Relaxed structures from a DFT study of the aqueous equilibrium [Pt(NH3)3(H2O)]²⁺ + NH3 ⇌ [Pt(NH3)4]²⁺ + H2O

They can include metastable forms and fragments. Learned potentials proposed many of the starting structures.

A dissolved species (12 H, 4 N and 1 Pt atoms, charge +2, singlet), relaxed in B3LYP-D4 in a continuum of water:
17
pbc="F F F"
Pt 0.014 -0.001 0.01
N 1.499 -0.175 1.44
H 2.028 -1.052 1.376
H 1.106 -0.138 2.387
H 2.19 0.581 1.376
N -1.473 0.173 -1.422
H -1.101 0.013 -2.365
H -1.921 1.096 -1.439
H -2.225 -0.511 -1.281
N -0.007 2.052 0.282
H -0.933 2.381 0.577
H 0.658 2.385 0.988
H 0.22 2.546 -0.588
N -0.004 -2.05 -0.288
H -0.916 -2.454 -0.046
H 0.173 -2.288 -1.271
H 0.693 -2.559 0.264

A dissolved species (12 H, 4 N and 1 Pt atoms, charge +2, singlet), relaxed in B3LYP-D4 in a continuum of water:
17
pbc="F F F"
Pt -0.004 0.004 0.002
N 1.73 -0.9 -0.68
H 1.629 -1.906 -0.846
H 2.056 -0.492 -1.563
H 2.494 -0.789 -0.003
N -1.735 0.903 0.694
H -1.808 1.896 0.446
H -2.577 0.45 0.322
H -1.798 0.851 1.717
N 0.787 1.855 -0.482
H 1.813 1.869 -0.46
H 0.508 2.138 -1.429
H 0.474 2.598 0.152
N -0.787 -1.855 0.471
H -1.017 -2.385 -0.377
H -1.645 -1.812 1.031
H -0.121 -2.425 1.005

A dissolved species with 12 outer waters (36 H, 4 N, 12 O and 1 Pt atoms, charge +2, singlet), relaxed in B3LYP-D4 in a continuum of water:
53
pbc="F F F"
Pt 0.979 1.072 0.326
N 1.312 0.751 2.344
H 2.312 0.659 2.544
H 0.854 -0.112 2.678
H 0.952 1.518 2.928
N 0.639 1.377 -1.697
H 1.499 1.622 -2.195
H -0.041 2.133 -1.86
H 0.248 0.529 -2.139
N 0.27 2.972 0.718
H -0.047 3.091 1.689
H 1.028 3.652 0.552
H -0.508 3.218 0.089
N 1.712 -0.819 -0.119
H 1 -1.397 -0.574
H 2.498 -0.761 -0.775
H 2.042 -1.357 0.693
O -3.639 1.458 -1.044
H -4.075 1.134 -1.847
H -3.078 0.703 -0.736
O -1.658 3.292 -1.524
H -2.427 2.682 -1.402
H -2.024 4.103 -1.905
O -0.011 -1.731 3.298
H -0.673 -2.118 2.663
H -0.328 -1.945 4.188
O -2.603 -1.226 -4.608
H -2.702 -2.108 -5
H -2.383 -0.652 -5.358
O 2.202 -2.753 2.099
H 2.864 -3.168 2.671
H 1.48 -2.431 2.694
O -0.739 -1.088 -2.557
H -1.364 -1.18 -3.312
H -0.206 -1.919 -2.522
O 2.676 4.643 0.14
H 2.592 5.263 -0.601
H 3.293 3.968 -0.183
O 0.643 -4.125 0.319
H 0.677 -5.083 0.462
H 1.293 -3.734 0.956
O -1.589 -2.786 1.376
H -0.881 -3.308 0.937
H -1.748 -2.016 0.781
O 0.786 -3.352 -2.31
H 0.792 -3.642 -1.365
H 1.715 -3.181 -2.527
O -0.174 2.984 3.696
H -0.994 2.724 4.145
H 0.179 3.714 4.227
O -1.917 -0.522 -0.199
H -1.222 0.028 0.219
H -1.51 -0.773 -1.073
